Relaxed surfaces of KFe11O17 (P63/mmc)

Miller indices refer to the conventional cell with roughly a = 5.9 Å, c = 23.8 Å. A slab's termination, or an adsorbate's site, needn't be the most stable one. Unless it was free, the lattice is the bulk crystal's, which may come from another functional.

A (10-13) slab (66 Fe, 6 K and 102 O atoms, net moment 3.9 μB), relaxed in r2SCAN+U with the first 64 atoms held:
174
Lattice="5.9425 0 0 2.9713 28.3998 0 0 0 28.5184" pbc="T T F"
Fe 2.971 19.575 11.983
K 2.971 25.941 12.018
O 1.45 8.748 12.099
O 4.492 8.748 12.099
O 5.943 22.863 12.069
O 2.971 22.959 12.082
O 1.409 5.855 12.346
O 4.533 5.855 12.346
Fe 5.943 7.464 12.295
O 1.409 2.961 12.41
O 4.533 2.961 12.41
Fe 5.943 4.408 12.378
Fe 5.943 1.352 12.461
O 1.45 0.068 12.657
O 4.492 0.068 12.657
K 5.943 11.275 12.738
O 5.943 14.256 12.674
O 2.971 14.353 12.688
Fe 5.943 17.64 12.774
Fe 5.943 21.181 13.041
Fe 2.971 8.837 13.203
O 4.38 16.647 13.204
O 7.505 16.647 13.204
Fe 2.971 2.974 13.493
O 2.971 19.098 13.823
O 5.943 19.234 13.806
Fe 4.47 14.623 13.894
Fe 7.415 14.623 13.894
Fe 2.971 22.571 13.923
O 5.943 7.264 14.228
O 2.971 10.342 14.178
O 2.971 7.316 14.31
O 4.492 21.527 14.293
O 7.393 21.527 14.293
O 5.943 4.528 14.395
O 5.943 1.45 14.55
O 2.971 4.568 14.526
Fe 1.499 6.052 14.475
Fe 4.443 6.052 14.475
Fe 2.971 17.209 14.538
Fe 4.443 28.365 14.601
Fe 7.442 28.365 14.601
O 2.971 1.49 14.681
O 1.45 12.891 14.783
O 4.492 12.891 14.783
O 2.971 27.102 14.766
O 5.943 27.154 14.848
O 2.971 24.076 14.898
Fe 2.971 11.847 15.153
Fe 4.47 19.794 15.181
Fe 7.415 19.794 15.181
O 5.943 15.183 15.27
O 2.971 15.32 15.253
Fe 5.943 3.044 15.582
O 4.38 17.771 15.871
O 7.505 17.771 15.871
Fe 2.971 25.58 15.872
Fe 5.943 13.237 16.035
Fe 5.943 16.777 16.302
K 5.943 23.143 16.338
O 1.521 5.95 16.419
O 4.422 5.95 16.419
O 2.971 20.065 16.388
O 5.943 20.161 16.402
O 3.901 11.63 7.776
Fe 3.103 9.986 7.939
O 4.321 8.542 8.089
O 1.704 8.738 8.121
O 1.643 5.729 8.151
O 4.253 5.726 8.192
Fe 2.926 7.165 8.228
O 1.661 3.099 8.345
O 4.265 3.102 8.344
Fe 2.962 4.285 8.307
K 3.445 14.392 8.306
O 5.748 16.89 8.517
O 3.019 17.017 8.468
Fe 2.918 20.216 8.716
O 7.338 19.314 8.935
Fe 2.964 23.809 8.879
O 4.469 19.403 8.976
Fe 5.932 5.716 9.086
Fe 4.764 11.487 9.407
O 2.95 21.956 9.375
Fe 7.357 17.337 9.456
Fe 4.412 17.421 9.559
O 5.942 21.856 9.652
O 4.445 24.334 9.843
O 7.438 24.347 9.857
Fe 5.938 25.337 9.85
O 5.913 10.136 10.017
O 3.141 10.206 9.953
O 5.402 13.059 9.975
Fe 4.535 8.695 10.116
Fe 1.49 8.959 10.119
Fe 5.929 19.964 10.104
Fe 1.482 2.771 10.2
Fe 4.452 2.774 10.201
O 5.981 7.326 10.203
O 2.954 7.367 10.18
O 2.961 4.266 10.345
O 5.937 4.297 10.369
O 7.425 15.604 10.44
O 2.969 1.532 10.473
O 5.938 1.553 10.534
O 4.4 15.686 10.546
O 5.932 26.856 10.686
Fe 5.875 14.6 10.829
O 2.976 17.957 10.942
O 5.891 18.084 10.909
Fe 4.482 22.476 10.851
Fe 7.401 22.478 10.854
Fe 2.965 5.852 11.308
Fe 2.97 0.062 11.55
O 4.517 20.57 11.578
O 7.362 20.557 11.561
Fe 2.919 16.032 11.686
Fe 3.024 1.638 16.615
O 1.579 3.115 16.584
O 4.374 3.088 16.649
Fe 3.009 4.674 16.634
O 1.615 0.14 16.668
O 4.404 0.147 16.737
K 2.955 8.405 16.847
Fe 6.004 26.993 16.773
O 2.964 11.546 17.049
O 7.421 25.633 17.046
O 4.507 25.751 17.042
O 5.933 11.354 17.065
Fe 2.973 14.924 17.086
Fe 2.894 18.414 17.39
Fe 5.94 6.06 17.526
O 4.528 13.889 17.472
O 7.35 13.902 17.49
Fe 0.088 0.168 17.765
O 5.93 7.831 17.923
O 2.954 16.523 18.141
Fe 5.929 9.582 18.23
O 5.887 16.393 18.174
Fe 1.486 12.012 18.276
Fe 4.438 12.017 18.282
Fe 5.824 19.941 18.269
O 2.753 1.734 18.53
Fe 1.358 3.199 18.533
O 4.381 18.797 18.537
O 5.917 1.821 18.597
O 2.923 4.356 18.609
O 7.391 18.906 18.644
O 5.888 4.512 18.706
Fe 4.435 3.174 18.973
Fe 5.921 14.524 18.956
Fe 7.588 25.606 18.967
Fe 4.522 25.954 18.97
O 2.972 27.179 19.048
O 6.094 27.252 19.023
O 5.304 21.522 19.113
O 1.459 10.136 19.151
O 4.466 10.147 19.162
O 5.936 12.647 19.405
Fe 4.726 23.232 19.413
O 3.233 24.525 19.39
Fe 4.395 17.059 19.534
O 5.996 24.68 19.473
Fe 7.334 17.14 19.62
Fe 3.68 0.573 19.658
O 2.946 12.478 19.74
Fe 2.957 10.524 20.134
O 4.439 15.071 20.078
O 7.339 15.152 20.131
Fe 2.906 14.229 20.374
O 4.214 2.021 20.539
K 3.185 20.088 20.477
O 2.984 17.484 20.611
O 5.745 17.576 20.577
